Relaxed structures: Cr(110) on Li2O(110) (antifluorite structure)

The metal film is strained to fit the substrate, and the learned potential PET-MAD placed it. DFT then relaxed the substrate's upper half and the film's two nearest planes, with the rest of the film rigid.

The substrate's slab alone (36 Li and 18 O atoms), relaxed in r2SCAN+rVV10:
54
Lattice="3.2258 4.5619 0 -6.4515 4.5619 0 0 0 27.4331" pbc="T T F"
Li -4.839 3.53 5.501
Li -1.613 3.53 5.501
Li 1.613 3.53 5.501
Li -4.838 5.588 5.5
Li -1.612 5.588 5.5
Li 1.613 5.588 5.5
O -3.225 4.559 5.582
O 0.001 4.559 5.582
O -3.225 9.121 5.582
Li 0 1.14 7.096
O -1.613 2.279 7.055
Li -3.227 3.417 7.095
Li -0.001 3.417 7.095
Li -3.225 5.702 7.096
Li 0 5.702 7.096
O -4.839 6.841 7.055
O -1.613 6.841 7.055
Li -3.227 7.979 7.095
O 0 0 8.714
Li -1.613 1.141 8.714
Li -4.839 3.421 8.714
Li -1.613 3.421 8.714
Li 1.613 3.421 8.714
O -3.226 4.562 8.714
O 0 4.562 8.714
Li -4.839 5.702 8.714
Li -1.613 5.702 8.714
Li 0 1.143 10.324
O -1.613 2.281 10.305
O 1.613 2.281 10.305
Li -3.226 3.419 10.324
Li 0 3.419 10.324
Li -3.226 5.705 10.324
Li 0 5.705 10.324
O -1.613 6.843 10.305
Li -3.226 7.981 10.324
Li -4.839 3.426 11.929
Li -1.613 3.426 11.929
Li 1.613 3.426 11.929
Li -4.839 5.699 11.929
Li -1.613 5.699 11.929
Li 1.613 5.699 11.929
O 0 0 11.982
O -3.226 4.562 11.982
O 0 4.562 11.982
O -1.613 2.281 13.447
O 1.613 2.281 13.447
O -1.613 6.843 13.447
Li 0 1.247 13.52
Li -3.226 3.316 13.52
Li 0 3.316 13.52
Li -3.226 5.809 13.52
Li 0 5.809 13.52
Li -3.226 7.878 13.52

The strained film alone (32 Cr atoms), relaxed in r2SCAN+rVV10:
32
Lattice="3.2258 4.5619 0 -6.4515 4.5619 0 0 0 27.4331" pbc="T T F"
Cr -1.137 1.533 15.713
Cr -4.363 3.814 15.713
Cr -1.943 3.814 15.713
Cr 0.476 3.814 15.713
Cr -5.169 6.095 15.713
Cr -2.75 6.095 15.713
Cr -0.331 6.095 15.713
Cr -3.556 8.376 15.713
Cr -2.75 2.674 17.838
Cr -0.33 2.674 17.838
Cr -5.975 4.955 17.838
Cr -3.556 4.955 17.838
Cr -1.137 4.955 17.838
Cr 1.283 4.955 17.838
Cr -4.362 7.236 17.838
Cr -1.943 7.236 17.838
Cr -1.137 1.533 19.961
Cr -4.362 3.814 19.961
Cr -1.943 3.814 19.961
Cr 0.476 3.814 19.961
Cr -5.169 6.095 19.961
Cr -2.749 6.095 19.961
Cr -0.33 6.095 19.961
Cr -3.556 8.376 19.961
Cr -2.749 2.674 22.043
Cr -0.33 2.674 22.043
Cr -5.975 4.955 22.043
Cr -3.556 4.955 22.043
Cr -1.137 4.955 22.043
Cr 1.283 4.955 22.043
Cr -4.362 7.236 22.043
Cr -1.943 7.236 22.043
